Relaxed structures: monolayer SnSe2 on Bi(01-12)

The learned potential PET-MAD placed the sheet on the contact. DFT then relaxed the sheet and the contact's outer planes.

The sheet on a slab of the contact (Bi42Se24Sn12), relaxed in r2SCAN+rVV10:
78
Lattice="-1.9081 9.9147 0 -15.2647 0 0 0 0 26.8802" pbc="T T F"
Bi -11.443 1.165 7.175
Bi -4.13 1.262 7.183
Bi -0.812 2.581 7.175
Bi -8.764 2.679 7.183
Bi -5.446 3.997 7.175
Bi -13.398 4.095 7.183
Bi -10.08 5.414 7.175
Bi -2.767 5.511 7.183
Bi -14.713 6.83 7.175
Bi -7.401 6.928 7.183
Bi -4.083 8.246 7.175
Bi -12.035 8.344 7.183
Bi -8.717 9.663 7.175
Bi -16.669 9.761 7.183
Bi -4.062 1.242 10.346
Bi -12.014 1.339 10.333
Bi -8.696 2.658 10.346
Bi -1.383 2.756 10.333
Bi -13.33 4.074 10.346
Bi -6.017 4.172 10.333
Bi -2.699 5.491 10.346
Bi -10.651 5.588 10.333
Bi -7.333 6.907 10.346
Bi -15.285 7.005 10.333
Bi -11.967 8.324 10.346
Bi -4.654 8.421 10.333
Bi -16.601 9.74 10.346
Bi -9.288 9.838 10.333
Bi -11.541 1.23 13.465
Bi -4.339 1.303 13.515
Bi -0.965 2.642 13.461
Bi -8.932 2.758 13.492
Bi -13.613 4.141 13.515
Bi -5.553 4.055 13.471
Bi -10.215 5.483 13.452
Bi -2.938 5.576 13.492
Bi -14.843 6.883 13.472
Bi -7.603 6.99 13.506
Bi -4.192 8.316 13.455
Bi -12.225 8.393 13.506
Bi -8.866 9.717 13.47
Bi -16.85 9.838 13.499
Se -2.953 2.048 16.625
Se -6.81 2.055 16.644
Se -12.482 5.343 16.629
Se -1.074 5.358 16.63
Se -6.755 8.636 16.639
Se -10.6 8.662 16.625
Se -14.393 2.017 16.654
Se -10.622 2.035 16.691
Se -8.683 5.321 16.674
Se -4.907 5.354 16.681
Se -2.977 8.633 16.689
Se -14.448 8.666 16.662
Sn -4.877 0.941 18.226
Sn -14.413 4.242 18.226
Sn -2.967 4.251 18.248
Sn -8.687 7.548 18.239
Sn -12.51 7.556 18.234
Sn -12.518 0.937 18.311
Sn -8.686 0.94 18.265
Sn -1.058 0.943 18.262
Sn -6.785 4.237 18.299
Sn -10.605 4.252 18.289
Sn -16.319 7.543 18.281
Sn -4.887 7.553 18.308
Se -4.859 3.131 19.825
Se -12.521 3.164 19.848
Se -1.054 3.154 19.814
Se -14.402 6.44 19.816
Se -2.961 6.433 19.848
Se -10.599 6.47 19.823
Se -12.493 9.738 19.837
Se -8.681 9.752 19.812
Se -4.881 9.779 19.835
Se -8.698 3.131 19.856
Se -6.803 6.457 19.857
Se -16.342 9.749 19.859

The sheet on a slab of the contact (Bi56Se24Sn12), relaxed in r2SCAN+rVV10:
92
Lattice="-1.9081 9.9147 0 -15.2647 0 0 0 0 30.0564" pbc="T T F"
Bi -3.558 1.087 6.885
Bi -8.192 2.504 6.885
Bi -12.826 3.92 6.885
Bi -2.195 5.337 6.885
Bi -6.829 6.753 6.885
Bi -11.463 8.169 6.885
Bi -16.097 9.586 6.885
Bi -11.51 1.185 7.276
Bi -0.879 2.602 7.276
Bi -5.513 4.018 7.276
Bi -10.147 5.434 7.276
Bi -14.781 6.851 7.276
Bi -4.15 8.267 7.276
Bi -8.784 9.683 7.276
Bi -4.13 1.262 9.93
Bi -8.764 2.679 9.93
Bi -13.398 4.095 9.93
Bi -2.767 5.511 9.93
Bi -7.401 6.928 9.93
Bi -12.035 8.344 9.93
Bi -16.669 9.761 9.93
Bi -11.443 1.165 10.3
Bi -0.812 2.581 10.3
Bi -5.446 3.997 10.3
Bi -10.08 5.414 10.3
Bi -14.713 6.83 10.3
Bi -4.083 8.246 10.3
Bi -8.717 9.663 10.3
Bi -4.062 1.242 13.448
Bi -8.696 2.658 13.448
Bi -13.33 4.074 13.448
Bi -2.699 5.491 13.448
Bi -7.333 6.907 13.448
Bi -11.967 8.324 13.448
Bi -16.601 9.74 13.448
Bi -12.014 1.339 13.78
Bi -1.383 2.756 13.78
Bi -6.017 4.172 13.78
Bi -10.651 5.588 13.78
Bi -15.285 7.005 13.78
Bi -4.654 8.421 13.78
Bi -9.288 9.838 13.78
Bi -4.421 1.335 16.491
Bi -9.028 2.758 16.491
Bi -13.694 4.164 16.493
Bi -3.034 5.594 16.489
Bi -7.689 6.997 16.494
Bi -12.313 8.423 16.49
Bi -16.942 9.834 16.494
Bi -11.663 1.263 16.841
Bi -1.07 2.661 16.814
Bi -5.669 4.099 16.841
Bi -10.328 5.494 16.821
Bi -14.952 6.929 16.832
Bi -4.314 8.335 16.833
Bi -8.97 9.752 16.82
Se -13.089 0.119 19.802
Se -9.247 0.125 19.793
Se -5.405 0.111 19.824
Se -1.624 0.153 19.818
Se -14.954 3.437 19.837
Se -11.171 3.443 19.809
Se -7.366 3.428 19.799
Se -3.507 3.422 19.793
Se -13.039 6.718 19.806
Se -5.452 6.733 19.803
Se -1.631 6.737 19.795
Se -9.246 6.763 19.832
Sn -13.057 2.334 21.437
Sn -9.253 2.329 21.407
Sn -5.425 2.335 21.396
Sn -1.617 2.334 21.447
Sn -14.967 5.645 21.42
Sn -11.154 5.634 21.445
Sn -7.339 5.642 21.429
Sn -3.525 5.631 21.393
Sn -16.885 8.944 21.419
Sn -13.06 8.939 21.388
Sn -9.247 8.949 21.441
Sn -5.425 8.939 21.441
Se -14.962 1.229 23.005
Se -11.149 1.221 22.982
Se -7.328 1.244 22.982
Se -3.535 1.24 23.001
Se -13.066 4.539 23.009
Se -9.24 4.532 22.995
Se -5.421 4.53 22.976
Se -1.614 4.552 22.987
Se -14.958 7.845 22.978
Se -7.332 7.839 23.01
Se -3.518 7.833 22.987
Se -11.166 7.855 22.994
